Relaxed structures: P63/mmc Nb2GaC(10-10) on R-3m MoB2(10-11)

1 cell of Nb2GaC(10-10) on 2 of MoB2(10-11), with [1-210] along [1-210]; the film is strained by +3.7% and −3.7% in the plane and +0.2% along its normal. The learned potential PET-MAD placed the film on the substrate, for up to three pairs of terminations. DFT then relaxed up to 6 Å on each side of the interface, with the rest of the substrate held and the rest of the film rigid, and the same atoms of each slab alone.

The interface (40 B, 10 C, 10 Ga, 20 Mo and 20 Nb atoms), relaxed in r2SCAN+rVV10:
100
Lattice="3.0095 0 0 0 14.0449 0 0 0 40.32" pbc="T T F"
B 1.504 2.215 7.121
B 3.008 9.238 7.121
Mo 3.009 7.009 7.235
Mo 1.504 14.032 7.235
Mo 0.001 3.808 7.541
Mo 1.506 10.83 7.541
B 3.008 1.607 7.566
B 1.503 8.629 7.566
B 1.506 5.48 7.914
B 0.001 12.503 7.914
B 0.001 5.583 8.921
B 1.505 12.605 8.921
B 3.008 2.493 9.404
B 1.504 9.516 9.404
Mo 0 0.265 9.641
Mo 1.505 7.288 9.641
Mo 1.505 4.149 10.019
Mo 0.001 11.172 10.019
B 1.504 1.947 10.305
B 3.009 8.97 10.305
B 3.009 5.853 10.662
B 1.504 12.876 10.662
B 1.504 5.918 11.541
B 3.009 12.94 11.541
B 1.505 2.8 11.943
B 0 9.822 11.943
Mo 1.505 0.604 12.217
Mo 0 7.626 12.217
Mo 0 4.484 12.608
Mo 1.505 11.507 12.608
B 0 2.288 12.882
B 1.505 9.311 12.882
B 1.505 6.188 13.272
B 0 13.21 13.272
B 0 6.237 14.135
B 1.505 13.274 14.151
B 0 3.113 14.547
B 1.505 10.158 14.508
Mo 0 0.91 14.83
Mo 1.505 7.953 14.784
Mo 1.505 4.803 15.224
Mo 0 11.848 15.196
B 0 9.649 15.41
B 1.505 2.594 15.47
B 0 6.495 15.836
B 1.505 13.511 15.89
B 1.505 6.585 16.712
B 0 13.582 16.794
B 0 10.496 17.076
B 1.505 3.44 17.153
Mo 0 8.268 17.273
Mo 1.505 1.189 17.419
Mo 1.505 12.157 17.728
Mo 0 5.166 17.778
B 1.505 9.969 17.842
B 0 2.855 17.895
B 1.505 6.881 18.453
B 0 13.729 18.66
B 0 7.076 19.236
B 1.505 13.883 19.356
Nb 1.505 3.189 19.718
Nb 1.505 8.838 19.808
Ga 0 5.379 20.478
C 0 2.109 20.821
C 0 9.924 20.874
Nb 1.505 0.948 21.634
Nb 1.505 10.947 21.876
Nb 0 3.549 22.526
Nb 0 8.343 22.535
Ga 1.505 5.971 22.613
Ga 0 13.007 22.846
C 1.505 2.364 23.504
C 1.505 9.521 23.552
Nb 0 1.21 24.489
Nb 3.009 10.732 24.524
Ga 0 5.974 24.858
Nb 1.504 3.716 25.36
Nb 1.505 8.226 25.356
Ga 1.504 12.995 25.382
C 0.001 2.461 26.272
C 3.008 9.481 26.271
Nb 1.508 1.204 27.184
Ga 1.504 5.972 27.158
Nb 1.502 10.738 27.186
Nb 3.008 8.192 28.049
Ga 3.006 12.994 28.048
Nb 3.009 3.752 28.053
C 1.503 9.447 28.949
C 1.505 2.495 28.951
Nb 0.004 1.178 29.826
Nb 3.009 10.765 29.832
Ga 0 5.969 29.966
Ga 1.504 12.992 30.653
Nb 1.505 3.621 30.765
Nb 1.504 8.309 30.756
C 3.008 2.511 31.777
C 3.008 9.413 31.774
Nb 1.506 1.129 32.331
Nb 1.504 10.798 32.328
Ga 0.005 12.982 33.221

The slab of R-3m MoB2(10-11) alone (40 B and 20 Mo atoms), relaxed in r2SCAN+rVV10:
60
Lattice="3.0095 0 0 0 14.0449 0 0 0 25.6" pbc="T T F"
B 1.504 2.215 6.793
B 3.008 9.238 6.793
Mo 3.009 7.009 6.907
Mo 1.504 14.032 6.907
B 3.008 1.607 7.238
Mo 0.001 3.808 7.213
B 1.503 8.629 7.238
Mo 1.506 10.83 7.213
B 1.506 5.48 7.585
B 0.001 12.503 7.585
B 0.001 5.583 8.592
B 1.505 12.605 8.592
B 3.008 2.493 9.076
B 1.504 9.516 9.076
Mo 0 0.265 9.313
Mo 1.505 7.288 9.313
Mo 1.505 4.149 9.69
Mo 0.001 11.172 9.69
B 1.504 1.947 9.976
B 3.009 8.97 9.976
B 3.009 5.853 10.333
B 1.504 12.876 10.333
B 1.504 5.918 11.212
B 3.009 12.94 11.212
B 1.505 2.8 11.614
B 0 9.822 11.614
Mo 1.505 0.604 11.888
Mo 0 7.626 11.888
Mo 0 4.484 12.28
Mo 1.505 11.507 12.28
B 0 2.288 12.554
B 1.505 9.311 12.554
B 1.505 6.188 12.943
B 0 13.21 12.943
B 0 6.252 13.812
B 1.505 13.275 13.812
B 0 3.129 14.202
B 1.505 10.151 14.202
Mo 0 0.918 14.487
Mo 1.505 7.94 14.487
Mo 1.505 4.806 14.841
Mo 0 11.829 14.841
B 1.505 2.612 15.094
B 0 9.634 15.094
B 0 6.5 15.542
B 1.505 13.523 15.542
B 1.505 6.573 16.425
B 0 13.595 16.425
B 1.505 3.474 16.907
B 0 10.496 16.907
Mo 1.505 1.211 17.063
Mo 0 8.234 17.063
Mo 0 5.154 17.326
Mo 1.505 12.177 17.326
B 0 2.854 17.395
B 1.505 9.876 17.395
B 1.505 6.737 18.303
B 0 13.76 18.303
B 0 6.822 18.821
B 1.505 13.844 18.821

The strained slab of P63/mmc Nb2GaC(10-10) alone (10 C, 10 Ga and 20 Nb atoms), relaxed in r2SCAN+rVV10:
40
Lattice="3.0095 0 0 0 14.0449 0 0 0 28" pbc="T T F"
Ga 0 6.119 6.978
Nb 1.505 3.945 7.899
Nb 1.505 8.293 7.897
C 0 2.559 8.484
C 0 9.678 8.484
Nb 1.505 1.419 9.482
Nb 1.505 10.822 9.481
Ga 1.505 6.12 9.599
Ga 0 13.142 10.236
Nb 0 3.854 10.431
Nb 0 8.386 10.43
C 1.505 2.563 11.304
C 1.504 9.678 11.302
Nb 0 1.326 12.22
Ga 0 6.12 12.155
Nb 3.009 10.915 12.22
Nb 1.504 3.865 13.09
Nb 1.505 8.375 13.085
Ga 1.504 13.144 13.111
C 0.001 2.61 14.002
C 3.008 9.63 14
Nb 1.508 1.353 14.914
Ga 1.504 6.121 14.888
Nb 1.502 10.887 14.915
Nb 3.009 3.9 15.782
Nb 3.008 8.34 15.779
Ga 3.006 13.143 15.778
C 1.505 2.644 16.681
C 1.503 9.596 16.679
Nb 0.003 1.326 17.556
Nb 3.009 10.913 17.561
Ga 0 6.118 17.695
Ga 1.504 13.141 18.383
Nb 1.504 3.77 18.495
Nb 1.504 8.458 18.486
C 3.008 2.659 19.507
C 3.008 9.562 19.504
Nb 1.505 1.277 20.061
Nb 1.504 10.947 20.058
Ga 0.005 13.131 20.951

The interface (40 B, 10 C, 10 Ga, 20 Mo and 20 Nb atoms), relaxed in r2SCAN+rVV10:
100
Lattice="3.0095 0 0 0 14.0449 0 0 0 40.32" pbc="T T F"
B 0.001 5.699 6.934
B 1.506 12.721 6.934
B 3.009 2.522 7.583
B 1.504 9.545 7.583
Mo 3.009 0.186 7.654
Mo 1.504 7.209 7.654
Mo 1.507 4.218 7.904
Mo 0.002 11.241 7.904
B 1.504 1.92 8.069
B 3.008 8.942 8.069
B 0 5.837 8.633
B 1.505 12.859 8.633
B 1.505 5.902 9.478
B 0 12.924 9.478
B 1.504 2.794 9.823
B 3.008 9.816 9.823
Mo 1.505 0.594 10.136
Mo 0 7.616 10.136
Mo 0.001 4.478 10.506
Mo 1.506 11.5 10.506
B 3.008 2.275 10.767
B 1.504 9.298 10.767
B 1.504 6.181 11.185
B 3.009 13.203 11.185
B 0 6.245 12.042
B 1.505 13.267 12.042
B 0 3.122 12.432
B 1.505 10.144 12.432
Mo 0 0.926 12.706
Mo 1.505 7.949 12.706
Mo 1.505 4.807 13.097
Mo 0 11.829 13.097
B 1.505 2.611 13.371
B 0 9.633 13.371
B 0 6.51 13.76
B 1.505 13.533 13.76
B 1.505 6.586 14.59
B 0 13.589 14.658
B 1.505 3.422 15.01
B 0 10.492 15.03
Mo 1.505 1.226 15.338
Mo 0 8.292 15.288
Mo 0 5.113 15.606
Mo 1.505 12.191 15.732
B 0 2.902 15.934
B 1.505 9.978 15.964
B 1.505 6.824 16.277
B 0 13.837 16.428
B 0 6.885 17.133
B 1.505 13.925 17.33
B 0 3.766 17.618
B 1.505 10.82 17.66
Mo 1.505 8.568 17.789
Mo 0 1.546 17.914
Mo 1.505 5.415 18.014
B 1.505 3.248 18.256
B 0 10.242 18.4
Mo 0 12.591 18.464
B 0 6.976 18.819
B 1.505 0.222 19.044
Ga 0 8.632 20.139
Nb 1.505 10.787 20.204
Nb 1.505 6.396 20.541
C 0 12.215 20.845
C 0 5.052 21.249
Nb 1.505 13.612 21.237
Nb 1.505 3.896 22.08
Ga 1.505 8.749 22.408
Ga 0 1.621 22.735
Nb 0 11.11 22.846
Nb 0 6.434 23.066
C 1.504 12.333 23.746
C 1.505 5.127 23.874
Nb 3.009 13.493 24.659
Nb 0 3.893 24.765
Ga 0 8.759 24.797
Ga 1.504 1.705 25.629
Nb 1.504 6.471 25.607
Nb 1.505 10.981 25.603
C 0.001 5.215 26.519
C 3.008 12.235 26.518
Nb 1.507 3.959 27.431
Ga 1.504 8.726 27.405
Nb 1.502 13.493 27.433
Ga 3.006 1.704 28.295
Nb 3.009 6.506 28.3
Nb 3.008 10.946 28.296
C 1.505 5.249 29.199
C 1.503 12.201 29.196
Nb 0.003 3.932 30.074
Nb 3.009 13.519 30.079
Ga 3.009 8.724 30.213
Ga 1.503 1.701 30.9
Nb 1.504 6.375 31.012
Nb 1.504 11.063 31.004
C 3.008 5.265 32.024
C 3.008 12.168 32.022
Nb 1.505 3.883 32.578
Nb 1.504 13.552 32.575
Ga 0.005 1.692 33.468

The slab of R-3m MoB2(10-11) alone (40 B and 20 Mo atoms), relaxed in r2SCAN+rVV10:
60
Lattice="3.0095 0 0 0 14.0449 0 0 0 25.6" pbc="T T F"
B 0.001 5.699 6.833
B 1.506 12.721 6.833
B 3.009 2.522 7.483
B 1.504 9.545 7.483
Mo 3.009 0.186 7.554
Mo 1.504 7.209 7.554
Mo 1.507 4.218 7.804
Mo 0.002 11.241 7.804
B 1.504 1.92 7.969
B 3.008 8.942 7.969
B 0 5.837 8.533
B 1.505 12.859 8.533
B 1.505 5.902 9.378
B 0 12.924 9.378
B 1.504 2.794 9.723
B 3.008 9.816 9.723
Mo 1.505 0.594 10.036
Mo 0 7.616 10.036
Mo 0.001 4.478 10.406
Mo 1.506 11.5 10.406
B 3.008 2.275 10.667
B 1.504 9.298 10.667
B 1.504 6.181 11.085
B 3.009 13.203 11.085
B 0 6.245 11.942
B 1.505 13.267 11.942
B 0 3.122 12.332
B 1.505 10.144 12.332
Mo 0 0.926 12.605
Mo 1.505 7.949 12.605
Mo 1.505 4.807 12.997
Mo 0 11.829 12.997
B 1.505 2.611 13.271
B 0 9.633 13.271
B 0 6.51 13.66
B 1.505 13.533 13.66
B 1.505 6.574 14.522
B 0 13.597 14.522
B 1.505 3.447 14.925
B 0 10.47 14.925
Mo 1.505 1.248 15.213
Mo 0 8.27 15.213
Mo 0 5.132 15.564
Mo 1.505 12.155 15.564
B 0 2.934 15.861
B 1.505 9.956 15.861
B 1.505 6.822 16.244
B 0 13.844 16.244
B 0 6.912 17.088
B 1.505 13.934 17.088
B 0 3.82 17.599
B 1.505 10.843 17.599
Mo 0 1.526 17.803
Mo 1.505 8.548 17.803
B 1.505 3.226 18.13
Mo 1.505 5.547 18.089
B 0 10.248 18.13
Mo 0 12.569 18.09
B 1.505 0.063 18.796
B 0 7.085 18.796

The interface (40 B, 10 C, 10 Ga, 20 Mo and 20 Nb atoms), relaxed in r2SCAN+rVV10:
100
Lattice="3.0095 0 0 0 14.0449 0 0 0 40.32" pbc="T T F"
B 1.508 5.652 6.776
B 0.003 12.675 6.776
B 0.003 5.697 7.313
B 1.508 12.72 7.313
B 3.008 2.556 8.214
B 1.503 9.579 8.214
Mo 0.001 0.267 8.262
Mo 1.506 7.289 8.262
Mo 1.507 4.213 8.533
Mo 0.003 11.235 8.533
B 1.503 1.944 8.723
B 3.007 8.967 8.723
B 0 5.864 9.179
B 1.505 12.887 9.179
B 1.505 5.92 10.054
B 0 12.943 10.054
B 1.504 2.792 10.461
B 3.009 9.815 10.461
Mo 1.504 0.597 10.751
Mo 3.009 7.619 10.751
Mo 0.001 4.485 11.095
Mo 1.506 11.508 11.095
B 3.008 2.276 11.383
B 1.504 9.299 11.383
B 1.504 6.18 11.781
B 3.009 13.203 11.781
B 0 6.245 12.644
B 1.505 13.267 12.644
B 0 3.122 13.033
B 1.505 10.144 13.033
Mo 0 0.926 13.307
Mo 1.505 7.949 13.307
Mo 1.505 4.807 13.699
Mo 0 11.829 13.699
B 1.505 2.611 13.972
B 0 9.633 13.972
B 3.001 6.509 14.38
B 1.514 13.536 14.359
B 0.017 13.602 15.231
B 1.49 6.579 15.26
B 1.486 3.435 15.614
B 0.028 10.475 15.607
Mo 1.514 1.242 15.894
Mo 3.009 8.264 15.934
Mo 2.968 5.128 16.289
Mo 1.545 12.186 16.27
B 2.995 2.912 16.544
B 1.539 9.969 16.513
B 1.456 6.794 17.018
B 0.033 13.876 16.96
B 1.553 13.975 17.895
B 2.934 6.897 17.977
B 1.597 10.878 18.145
B 2.928 3.732 18.232
Mo 2.998 1.562 18.399
Mo 1.477 8.619 18.407
Mo 1.375 5.329 18.752
Mo 0.119 12.528 18.789
B 1.447 3.12 18.878
B 0.126 10.293 18.882
Nb 2.416 6.79 20.55
Nb 1.855 11.146 20.632
Ga 0.587 8.974 20.882
C 0.834 5.377 21.187
C 0.429 12.624 21.163
Nb 2.27 4.222 22.128
Nb 1.986 13.77 22.131
Ga 0.63 1.974 23.004
Ga 2.122 8.99 22.977
Nb 0.714 6.685 23.113
Nb 0.536 11.3 23.139
C 2.193 5.401 23.978
C 2.061 12.602 23.978
Nb 0.668 4.198 24.917
Nb 0.575 13.806 24.917
Ga 0.622 8.998 25.174
Ga 2.129 1.981 25.81
Nb 2.129 6.747 25.789
Nb 2.13 11.257 25.784
C 0.626 5.491 26.701
C 0.624 12.511 26.699
Nb 2.132 4.235 27.612
Ga 2.129 9.002 27.586
Nb 2.127 13.769 27.614
Ga 0.621 1.98 28.477
Nb 0.624 6.782 28.481
Nb 0.624 11.222 28.478
C 2.13 5.526 29.38
C 2.128 12.477 29.377
Nb 0.628 4.208 30.255
Nb 0.624 13.795 30.26
Ga 0.625 9 30.394
Ga 2.128 1.977 31.082
Nb 2.129 6.651 31.194
Nb 2.129 11.339 31.185
C 0.624 5.541 32.206
C 0.623 12.444 32.203
Nb 2.13 4.159 32.76
Nb 2.129 13.828 32.757
Ga 0.63 1.968 33.65

The slab of R-3m MoB2(10-11) alone (40 B and 20 Mo atoms), relaxed in r2SCAN+rVV10:
60
Lattice="3.0095 0 0 0 14.0449 0 0 0 25.6" pbc="T T F"
B 1.508 5.652 6.787
B 0.003 12.675 6.787
B 0.003 5.697 7.324
B 1.508 12.72 7.324
B 3.008 2.556 8.224
B 1.503 9.579 8.224
Mo 0.001 0.267 8.273
Mo 1.506 7.289 8.273
Mo 1.507 4.213 8.544
Mo 0.003 11.235 8.544
B 1.503 1.944 8.734
B 3.007 8.967 8.734
B 0 5.864 9.19
B 1.505 12.887 9.19
B 1.505 5.92 10.065
B 0 12.943 10.065
B 1.504 2.792 10.472
B 3.009 9.815 10.472
Mo 1.504 0.597 10.762
Mo 3.009 7.619 10.762
Mo 0.001 4.485 11.106
Mo 1.506 11.508 11.106
B 3.008 2.276 11.394
B 1.504 9.299 11.394
B 1.504 6.18 11.791
B 3.009 13.203 11.791
B 0 6.245 12.655
B 1.505 13.267 12.655
B 0 3.122 13.044
B 1.505 10.144 13.044
Mo 0 0.926 13.318
Mo 1.505 7.949 13.318
Mo 1.505 4.807 13.71
Mo 0 11.829 13.71
B 1.505 2.611 13.983
B 0 9.633 13.983
B 0 6.507 14.387
B 1.505 13.529 14.387
B 1.505 6.587 15.262
B 0 13.61 15.262
B 1.505 3.444 15.622
B 0 10.467 15.622
Mo 1.505 1.249 15.907
Mo 0 8.272 15.907
Mo 0 5.151 16.29
Mo 1.505 12.173 16.29
B 0 2.93 16.545
B 1.505 9.952 16.545
B 1.505 6.831 17.016
B 0 13.853 17.016
B 0 6.953 17.99
B 1.505 13.976 17.99
B 0 3.829 18.326
B 1.505 10.851 18.326
Mo 0 1.617 18.36
Mo 1.505 8.64 18.36
Mo 1.505 5.424 18.699
Mo 0 12.446 18.699
B 1.505 3.2 18.841
B 0 10.222 18.841
